Tetragonal Ca2AgAlS4 from first principles

This crystal was derived from Mg2AgAlS4 (I-42m; itself a constructed crystal) by replacing Mg by Ca.

Our DFT code relaxed the cell in r2SCAN, with our DFT code's soft PAW datasets, plane waves to 500 eV, Gaussian smearing of 0.02 eV. That geometry also served for G0W0@r2SCAN (VASP). A copy was also relaxed with PBEsol (our DFT code).

Computing times, on virtual CPUs of a shared AMD EPYC server
Method | k-points | One run
r2SCAN (our DFT code) | 7×7×7 | 63 s on 1 CPU
PBEsol (our DFT code) | 7×7×7 | 42 s on 1 CPU
r2SCAN+D3(BJ) (our DFT code) | 7×7×7 | 34 s on 1 CPU
v2-sregTM (VASP) | 7×7×7 | not given
TPSSh (VASP) | 4×4×4 | not given
HSE06 (Quantum ESPRESSO) | 4×4×4 | not given
G0W0@r2SCAN (VASP) | 3×3×3 | not given
evGW0@r2SCAN (VASP) | 3×3×3 | not given
One run is the wall time to compute the 8-atom cell from scratch, at fixed geometry with those k-points, plus any analysis of its bands, orbitals and charges, which differs between methods.

The G0W0@r2SCAN gap is rough, as its basis and k-mesh aren't fully converged. The formation energy's elemental references include the S8 molecule.

Property | r2SCAN | G0W0@r2SCAN | PBEsol
Band gap (eV) | 2.44 | 3.52 | 1.94
Formation energy (eV/atom) | −1.532 | n/a | −1.318
Volume per atom (Å³) | 25.96 | n/a | 25.18
Mean static permittivity | 7.1 | n/a | 7.5
Bulk modulus (GPa) | n/a | n/a | 52
Harmonic-mean electron mass (m_e) | 0.297 | n/a | 0.276

In r2SCAN the gap is indirect; the valence edge is mainly S p and Ag d; the conduction edge is mainly Ag s, Ca s and S s. The self-consistent evGW0@r2SCAN in the program VASP gives a band gap of 3.63 eV.

At 0 K, r2SCAN finds no imaginary vibration at the zone centre.

The crystal is tetragonal (I-42m). Its primitive cell in fractional coordinates:
a, b, c = 7.14, 7.14, 7.14 Å; α, β, γ = 130.15°, 130.15°, 73.17°
Ca 0.25 0.75 0.5
Ca 0.75 0.25 0.5
Al 0.5 0.5 0
S 0.1691 0.6156 0
S 0.3844 0.3844 0.5535
S 0.6156 0.1691 0
S 0.8309 0.8309 0.4465
Ag 0 0 0